Relaxed structures from a DFT study of hexafluorobutadiene adsorbed on amorphous HfO2 with 6.7 OH per nm²

They can include metastable forms and reference structures, such as a clean host or a free molecule. Learned potentials proposed many of the starting structures, and made any amorphous part.

A slab (C4F6H14Hf28O63), relaxed in r2SCAN+rVV10 with the first 49 atoms held:
115
Lattice="11.0452 0 0 -0.3012 10.8186 0 0 0 34" pbc="T T F"
H 3.936 6.808 5
O 4.146 7.473 5.655
H 0.503 1.544 6.021
H 2.618 3.776 6.006
O 1.034 0.885 6.479
O 1.971 3.436 6.627
H 6.892 8.544 6.691
O 1.544 9.102 6.869
O 9.528 8.735 7.066
Hf 3.057 7.979 7.209
H 4.377 10.627 7.22
O 2.018 6.307 7.3
O 4.565 9.685 7.311
O 6.901 8.257 7.61
Hf -0.088 9.996 7.559
O 10.165 4.413 7.75
Hf 2.333 1.742 7.914
O 4.261 1.958 7.916
Hf 1.026 4.792 7.981
H 6.879 6.044 7.958
O 9.872 0.572 8.287
O 6.962 5.309 8.578
O 7.571 2.533 8.751
Hf 8.725 8.243 8.782
O 1.72 0.124 8.932
Hf 5.617 9.168 9.042
O 1.548 3.061 9.13
Hf 8.717 4.309 9.109
O 3.958 7.954 9.117
Hf 5.618 2.347 9.356
O 9.403 6.454 9.389
O 10.53 9.066 9.431
O 5.564 0.263 9.567
Hf 8.797 1.012 9.78
O 7.66 9.826 9.836
O 0.983 5.385 9.872
O 5.046 4.194 9.951
O 6.887 7.56 9.973
O 9.74 2.813 10.215
Hf 6.206 5.764 10.69
O 1.466 8.172 10.661
Hf 0.733 10.249 10.7
Hf -0.152 6.857 10.828
Hf 0.517 3.438 10.92
O 7.726 4.499 10.956
O 4.279 2.079 11.061
O 6.846 1.814 11.203
Hf 3.387 7.977 11.179
O 5.192 9.052 11.168
O 9.953 0.165 11.267
O 0.978 1.478 11.339
O 4.175 6.115 11.332
O 2.793 10.178 11.548
Hf 5.158 0.301 11.635
O 10.294 5.037 11.589
Hf 7.386 8.699 11.743
Hf 4.029 3.999 11.776
O 9.407 8.093 11.785
O 2.087 3.883 12.16
O 6.744 6.886 12.472
O 6.692 10.46 12.485
Hf 7.482 3.129 12.607
O 5.78 4.257 12.604
O 0.449 9.903 12.73
O 0.387 6.871 12.916
Hf 10.786 1.064 12.992
O -0.074 3.155 13.227
O 3.008 8.113 13.243
O 8.86 1.732 13.273
O 4.431 0.135 13.53
Hf 10.221 5.154 13.571
Hf 10.152 8.6 13.746
O 8.283 4.694 13.803
O 7.95 8.772 13.829
Hf 2.247 10.082 13.761
H 5.801 4.873 13.917
O 3.206 5.212 14.018
Hf 7.91 0.133 14.141
O 1.569 1.225 14.069
O 6.55 1.863 14.066
O 3.906 2.86 14.247
Hf 1.862 3.323 14.158
Hf 7.403 6.707 14.384
Hf 1.923 6.798 14.372
O 9.629 10.524 14.399
O 9.452 6.84 14.61
O 0.746 5.045 14.813
O 5.881 5.314 14.839
O 0.977 8.61 14.872
Hf 4.922 1.335 15.068
O 3.106 10.691 15.706
O 6.236 10.709 15.7
Hf 4.186 4.689 15.799
O 6.525 7.746 15.864
H 6.133 9.767 15.952
O 2.388 3.553 16.225
O 2.923 6.446 16.183
F 8.302 2.917 16.304
H 2.497 10.764 16.446
H 5.957 7.242 16.466
O 5.067 2.823 16.58
F 10.458 2.855 16.599
C 9.376 3.599 16.617
H 1.718 4.072 16.685
F 8.143 5.508 16.877
C 9.344 4.893 16.962
H 3.115 6.911 17.001
F 9.538 7.851 17.265
H 5.494 2.835 17.438
O 4.92 5.559 17.473
C 10.428 5.688 17.471
C 10.482 7.018 17.602
F 0.454 4.991 17.908
H 5.727 5.272 17.904
F 0.464 7.62 18.151

A slab (C4F6H14Hf28O63), relaxed in r2SCAN+rVV10 with the first 49 atoms held:
115
Lattice="11.0452 0 0 -0.3012 10.8186 0 0 0 34" pbc="T T F"
H 3.936 6.808 5
O 4.146 7.473 5.655
H 0.503 1.544 6.021
H 2.618 3.776 6.006
O 1.034 0.885 6.479
O 1.971 3.436 6.627
H 6.892 8.544 6.691
O 1.544 9.102 6.869
O 9.528 8.735 7.066
Hf 3.057 7.979 7.209
H 4.377 10.627 7.22
O 2.018 6.307 7.3
O 4.565 9.685 7.311
O 6.901 8.257 7.61
Hf -0.088 9.996 7.559
O 10.165 4.413 7.75
Hf 2.333 1.742 7.914
O 4.261 1.958 7.916
Hf 1.026 4.792 7.981
H 6.879 6.044 7.958
O 9.872 0.572 8.287
O 6.962 5.309 8.578
O 7.571 2.533 8.751
Hf 8.725 8.243 8.782
O 1.72 0.124 8.932
Hf 5.617 9.168 9.042
O 1.548 3.061 9.13
Hf 8.717 4.309 9.109
O 3.958 7.954 9.117
Hf 5.618 2.347 9.356
O 9.403 6.454 9.389
O 10.53 9.066 9.431
O 5.564 0.263 9.567
Hf 8.797 1.012 9.78
O 7.66 9.826 9.836
O 0.983 5.385 9.872
O 5.046 4.194 9.951
O 6.887 7.56 9.973
O 9.74 2.813 10.215
Hf 6.206 5.764 10.69
O 1.466 8.172 10.661
Hf 0.733 10.249 10.7
Hf -0.152 6.857 10.828
Hf 0.517 3.438 10.92
O 7.726 4.499 10.956
O 4.279 2.079 11.061
O 6.846 1.814 11.203
Hf 3.387 7.977 11.179
O 5.192 9.052 11.168
O 9.975 0.157 11.248
O 0.988 1.48 11.341
O 4.172 6.114 11.327
Hf 5.156 0.299 11.636
O 10.296 5.038 11.592
O 2.8 10.178 11.554
Hf 7.383 8.695 11.748
Hf 4.024 4.005 11.759
O 9.407 8.089 11.794
O 2.088 3.872 12.163
O 6.734 6.885 12.468
O 6.687 10.454 12.498
Hf 7.483 3.125 12.609
O 5.768 4.239 12.604
O 0.456 9.903 12.731
O 0.39 6.87 12.919
Hf 10.793 1.062 12.986
O 8.856 1.708 13.208
O -0.073 3.154 13.227
O 3.02 8.111 13.244
O 4.434 0.163 13.534
Hf 10.224 5.149 13.577
O 8.282 4.698 13.806
Hf 10.159 8.593 13.754
O 7.945 8.76 13.839
Hf 2.252 10.09 13.763
H 5.788 4.877 13.907
O 3.2 5.198 14.017
Hf 7.922 0.137 14.143
O 1.572 1.228 14.076
O 6.576 1.871 14.102
Hf 1.865 3.329 14.163
O 3.898 2.856 14.319
Hf 7.421 6.694 14.381
Hf 1.932 6.803 14.373
O 9.633 10.519 14.386
O 9.467 6.834 14.636
O 0.745 5.046 14.817
O 5.872 5.322 14.825
O 0.995 8.618 14.864
Hf 4.94 1.33 15.094
O 3.121 10.685 15.713
O 6.255 10.708 15.718
Hf 4.197 4.678 15.803
F 9.433 2.331 15.901
O 6.654 7.633 15.969
H 6.161 9.782 16.01
O 2.949 6.453 16.173
O 2.346 3.605 16.259
H 2.519 10.741 16.46
O 5.073 2.822 16.61
H 1.702 4.234 16.608
H 6.067 7.124 16.55
C 9.88 3.014 16.985
H 3.168 6.927 16.979
F 7.9 4.302 17.146
C 9.257 4.285 17.216
H 5.685 2.883 17.346
F 0.386 1.325 17.38
C 9.863 5.442 17.494
O 4.941 5.563 17.467
F 0.117 5.587 17.58
C 10.855 2.451 17.7
F 9.223 6.542 17.77
H 5.695 5.231 17.957
F 0.309 2.979 18.791

A slab (C4F6H14Hf28O63), relaxed in r2SCAN+rVV10 with the first 49 atoms held:
115
Lattice="11.0452 0 0 -0.3012 10.8186 0 0 0 34" pbc="T T F"
H 3.936 6.808 5
O 4.146 7.473 5.655
H 0.503 1.544 6.021
H 2.618 3.776 6.006
O 1.034 0.885 6.479
O 1.971 3.436 6.627
H 6.892 8.544 6.691
O 1.544 9.102 6.869
O 9.528 8.735 7.066
Hf 3.057 7.979 7.209
H 4.377 10.627 7.22
O 2.018 6.307 7.3
O 4.565 9.685 7.311
O 6.901 8.257 7.61
Hf -0.088 9.996 7.559
O 10.165 4.413 7.75
Hf 2.333 1.742 7.914
O 4.261 1.958 7.916
Hf 1.026 4.792 7.981
H 6.879 6.044 7.958
O 9.872 0.572 8.287
O 6.962 5.309 8.578
O 7.571 2.533 8.751
Hf 8.725 8.243 8.782
O 1.72 0.124 8.932
Hf 5.617 9.168 9.042
O 1.548 3.061 9.13
Hf 8.717 4.309 9.109
O 3.958 7.954 9.117
Hf 5.618 2.347 9.356
O 9.403 6.454 9.389
O 10.53 9.066 9.431
O 5.564 0.263 9.567
Hf 8.797 1.012 9.78
O 7.66 9.826 9.836
O 0.983 5.385 9.872
O 5.046 4.194 9.951
O 6.887 7.56 9.973
O 9.74 2.813 10.215
Hf 6.206 5.764 10.69
O 1.466 8.172 10.661
Hf 0.733 10.249 10.7
Hf -0.152 6.857 10.828
Hf 0.517 3.438 10.92
O 7.726 4.499 10.956
O 4.279 2.079 11.061
O 6.846 1.814 11.203
Hf 3.387 7.977 11.179
O 5.192 9.052 11.168
O 9.959 0.164 11.262
O 0.983 1.477 11.335
O 4.173 6.114 11.329
Hf 5.151 0.3 11.634
O 10.295 5.04 11.593
O 2.799 10.18 11.552
Hf 7.38 8.695 11.742
Hf 4.026 4.003 11.767
O 9.404 8.091 11.785
O 2.091 3.874 12.163
O 6.733 6.884 12.467
O 6.69 10.459 12.481
Hf 7.481 3.127 12.608
O 5.773 4.245 12.609
O 0.454 9.902 12.727
O 0.388 6.873 12.918
Hf 10.792 1.066 12.987
O -0.066 3.156 13.211
O 3.009 8.11 13.244
O 8.861 1.728 13.257
O 4.442 0.141 13.536
Hf 10.223 5.148 13.58
Hf 10.152 8.591 13.74
O 8.28 4.697 13.806
O 7.941 8.764 13.832
Hf 2.251 10.091 13.764
H 5.794 4.871 13.925
O 3.198 5.206 14.023
Hf 7.912 0.132 14.129
O 1.58 1.219 14.064
O 6.563 1.862 14.083
Hf 1.858 3.327 14.166
O 3.9 2.86 14.294
Hf 7.421 6.693 14.378
Hf 1.924 6.802 14.377
O 9.63 10.52 14.377
O 9.46 6.837 14.615
O 0.744 5.047 14.819
O 5.877 5.316 14.842
O 0.978 8.626 14.868
Hf 4.928 1.335 15.084
O 3.123 10.696 15.715
O 6.276 10.722 15.731
Hf 4.185 4.686 15.809
O 6.661 7.642 15.968
H 6.176 9.794 16.02
F 10.513 2.235 16.058
O 2.364 3.586 16.245
O 2.951 6.468 16.174
H 2.831 0.003 16.463
O 5.056 2.82 16.603
H 1.678 4.131 16.649
H 6.068 7.142 16.55
F 9.671 9.166 16.948
C 10.179 1.28 16.964
H 3.154 6.939 16.986
F 8.061 2.242 17.117
C 0.138 0.314 17.302
C 10.749 9.806 17.318
H 5.545 2.831 17.427
C 8.955 1.353 17.489
O 4.913 5.553 17.489
F 1.34 0.818 17.689
F 0.629 9.003 17.774
H 5.641 5.212 18.011
F 8.498 0.553 18.417

A slab (C4F6H14Hf28O63), relaxed in r2SCAN+rVV10 with the first 49 atoms held:
115
Lattice="11.0452 0 0 -0.3012 10.8186 0 0 0 34" pbc="T T F"
H 3.936 6.808 5
O 4.146 7.473 5.655
H 0.503 1.544 6.021
H 2.618 3.776 6.006
O 1.034 0.885 6.479
O 1.971 3.436 6.627
H 6.892 8.544 6.691
O 1.544 9.102 6.869
O 9.528 8.735 7.066
Hf 3.057 7.979 7.209
H 4.377 10.627 7.22
O 2.018 6.307 7.3
O 4.565 9.685 7.311
O 6.901 8.257 7.61
Hf -0.088 9.996 7.559
O 10.165 4.413 7.75
Hf 2.333 1.742 7.914
O 4.261 1.958 7.916
Hf 1.026 4.792 7.981
H 6.879 6.044 7.958
O 9.872 0.572 8.287
O 6.962 5.309 8.578
O 7.571 2.533 8.751
Hf 8.725 8.243 8.782
O 1.72 0.124 8.932
Hf 5.617 9.168 9.042
O 1.548 3.061 9.13
Hf 8.717 4.309 9.109
O 3.958 7.954 9.117
Hf 5.618 2.347 9.356
O 9.403 6.454 9.389
O 10.53 9.066 9.431
O 5.564 0.263 9.567
Hf 8.797 1.012 9.78
O 7.66 9.826 9.836
O 0.983 5.385 9.872
O 5.046 4.194 9.951
O 6.887 7.56 9.973
O 9.74 2.813 10.215
Hf 6.206 5.764 10.69
O 1.466 8.172 10.661
Hf 0.733 10.249 10.7
Hf -0.152 6.857 10.828
Hf 0.517 3.438 10.92
O 7.726 4.499 10.956
O 4.279 2.079 11.061
O 6.846 1.814 11.203
Hf 3.387 7.977 11.179
O 5.192 9.052 11.168
O 9.96 0.162 11.26
O 0.982 1.478 11.337
O 4.178 6.116 11.334
O 2.796 10.177 11.546
Hf 5.154 0.299 11.63
O 10.292 5.04 11.593
Hf 7.386 8.7 11.744
Hf 4.032 3.998 11.776
O 9.409 8.096 11.784
O 2.091 3.882 12.154
O 6.754 6.881 12.475
O 6.688 10.462 12.487
Hf 7.488 3.132 12.608
O 5.783 4.256 12.606
O 0.451 9.907 12.729
O 0.388 6.872 12.917
Hf 10.787 1.065 12.987
O 8.859 1.725 13.242
O -0.067 3.158 13.211
O 3.015 8.115 13.242
O 4.425 0.158 13.524
Hf 10.22 5.15 13.577
Hf 10.153 8.601 13.745
O 8.284 4.691 13.817
O 7.952 8.773 13.827
Hf 2.247 10.086 13.758
H 5.801 4.872 13.915
O 3.198 5.21 14.01
Hf 7.912 0.134 14.139
O 1.57 1.23 14.067
O 6.58 1.886 14.117
Hf 1.861 3.323 14.149
O 3.913 2.865 14.246
Hf 7.399 6.713 14.391
Hf 1.924 6.806 14.369
O 9.63 10.526 14.396
O 9.452 6.848 14.611
O 0.743 5.052 14.822
O 5.876 5.309 14.841
O 0.989 8.621 14.863
Hf 4.93 1.327 15.072
O 6.195 10.65 15.645
O 3.101 10.694 15.706
Hf 4.181 4.676 15.784
O 6.446 7.795 15.803
H 6.091 9.692 15.852
F 9.828 2.91 16.056
O 2.369 3.552 16.228
O 2.928 6.438 16.178
H 5.895 7.299 16.424
H 2.482 10.765 16.437
O 5.048 2.798 16.608
H 1.694 4.108 16.634
F 8.013 5.712 16.765
C 9.016 3.543 16.937
H 3.143 6.899 16.992
C 9.122 4.973 17.06
F 7.952 1.525 17.432
C 10.218 5.639 17.419
F 10.346 6.93 17.433
O 4.882 5.513 17.491
H 5.063 2.769 17.566
C 8.132 2.805 17.602
F 0.264 5.025 17.817
H 5.69 5.202 17.904
F 7.327 3.304 18.515
